Relaxed structures: Fe(110) on ZrO2(111) (baddeleyite structure)

The metal film is strained to fit the substrate, and the learned potential PET-MAD placed it. DFT then relaxed the substrate's upper half and the film's two nearest planes, with the rest of the film rigid.

The substrate's slab alone (48 O and 24 Zr atoms), relaxed in r2SCAN+rVV10:
72
Lattice="-3.1438 6.7435 0 -11.5124 -6.7435 0 0 0 26.0128" pbc="T T F"
O -8.192 -3.177 5.5
O -4.007 3.567 5.5
O -12.588 -3.841 5.769
O -10.505 -1.284 5.839
O -3.177 -1.284 5.839
O -8.403 2.902 5.769
O -14.014 -0.474 6.024
O -6.686 -0.474 6.024
Zr -8.525 -1.471 6.437
Zr -4.341 5.273 6.437
Zr -12.264 -1.862 6.503
Zr -4.935 -1.862 6.503
Zr -10.31 2.312 6.693
Zr -2.982 2.312 6.693
Zr -11.151 -5.145 6.773
Zr -6.967 1.599 6.773
O -8.873 0.697 7.093
O -1.545 0.697 7.093
O -9.082 -5.169 7.156
O -4.898 1.574 7.156
O -6.886 -2.627 7.619
O -2.702 4.117 7.619
O -11.204 -3.272 7.751
O -7.02 3.471 7.751
O -12.047 -0.917 8.326
O -4.719 -0.917 8.326
O -9.062 -1.569 8.499
O -4.878 5.175 8.499
O -11.082 -5.798 8.73
O -6.898 0.945 8.73
O -10.292 1.859 8.908
O -2.964 1.859 8.908
Zr -12.204 0.881 9.282
Zr -4.876 0.882 9.282
Zr -8.779 0.402 9.359
Zr -1.451 0.402 9.359
Zr -10.941 -2.299 9.516
Zr -6.757 4.445 9.516
Zr -7.513 -2.782 9.652
Zr -3.329 3.961 9.652
O -9.37 -3.768 9.977
O -5.186 2.976 9.977
O -12.811 -2.851 10.163
O -5.483 -2.851 10.163
O -10.656 -0.333 10.381
O -3.328 -0.333 10.381
O -7.67 -0.973 10.563
O -3.486 5.771 10.563
O -8.515 1.372 11.14
O -1.187 1.372 11.14
O -12.831 0.727 11.265
O -5.502 0.727 11.265
O -7.478 -3.457 11.754
O -10.826 -2.605 11.779
O -3.294 3.286 11.754
O -6.642 4.139 11.779
Zr -12.73 -3.5 12.12
Zr -8.546 3.243 12.12
Zr -9.394 -4.217 12.192
Zr -5.21 2.526 12.192
Zr -11.18 -0.433 12.443
Zr -3.852 -0.433 12.443
Zr -7.449 -0.033 12.382
Zr -0.121 -0.033 12.382
O -13.011 -1.43 12.862
O -5.683 -1.43 12.862
O -9.203 -0.622 13.049
O -1.875 -0.622 13.049
O -11.301 -4.8 13.122
O -7.117 1.943 13.122
O -11.51 1.273 13.381
O -4.182 1.273 13.381

The strained film alone (68 Fe atoms), relaxed in r2SCAN+rVV10:
68
Lattice="-3.1438 6.7435 0 -11.5124 -6.7435 0 0 0 26.0128" pbc="T T F"
Fe -11.506 -6.585 15.332
Fe -9.659 -4.998 15.332
Fe -11.938 -3.808 15.332
Fe -7.812 -3.411 15.332
Fe -10.091 -2.221 15.332
Fe -5.965 -1.825 15.332
Fe -12.37 -1.031 15.332
Fe -8.244 -0.635 15.332
Fe -4.119 -0.238 15.332
Fe -10.524 0.555 15.332
Fe -6.398 0.952 15.332
Fe -2.272 1.349 15.332
Fe -8.677 2.142 15.332
Fe -4.551 2.539 15.332
Fe -6.83 3.729 15.332
Fe -2.704 4.126 15.332
Fe -4.984 5.316 15.332
Fe -11.733 -5.196 17.327
Fe -9.886 -3.609 17.327
Fe -5.76 -3.212 17.327
Fe -12.165 -2.419 17.327
Fe -8.039 -2.022 17.327
Fe -3.913 -1.626 17.327
Fe -10.318 -0.832 17.327
Fe -6.192 -0.436 17.327
Fe -2.067 -0.039 17.327
Fe -12.597 0.358 17.327
Fe -8.471 0.754 17.327
Fe -4.346 1.151 17.327
Fe -10.751 1.945 17.327
Fe -6.625 2.341 17.327
Fe -2.499 2.738 17.327
Fe -4.778 3.928 17.327
Fe -2.931 5.515 17.327
Fe -11.503 -6.58 19.349
Fe -9.657 -4.994 19.349
Fe -11.936 -3.804 19.349
Fe -7.81 -3.407 19.349
Fe -10.089 -2.217 19.349
Fe -5.963 -1.82 19.349
Fe -12.368 -1.027 19.349
Fe -8.243 -0.63 19.349
Fe -4.117 -0.233 19.349
Fe -10.522 0.56 19.349
Fe -6.396 0.956 19.349
Fe -2.27 1.353 19.349
Fe -8.675 2.147 19.349
Fe -4.549 2.543 19.349
Fe -6.828 3.733 19.349
Fe -2.702 4.13 19.349
Fe -4.982 5.32 19.349
Fe -11.72 -5.192 21.367
Fe -9.873 -3.605 21.367
Fe -5.747 -3.208 21.367
Fe -12.152 -2.415 21.367
Fe -8.026 -2.019 21.367
Fe -3.901 -1.622 21.367
Fe -10.305 -0.829 21.367
Fe -6.18 -0.432 21.367
Fe -2.054 -0.035 21.367
Fe -12.585 0.361 21.367
Fe -8.459 0.758 21.367
Fe -4.333 1.155 21.367
Fe -10.738 1.948 21.367
Fe -6.612 2.345 21.367
Fe -2.486 2.742 21.367
Fe -4.765 3.932 21.367
Fe -2.919 5.518 21.367
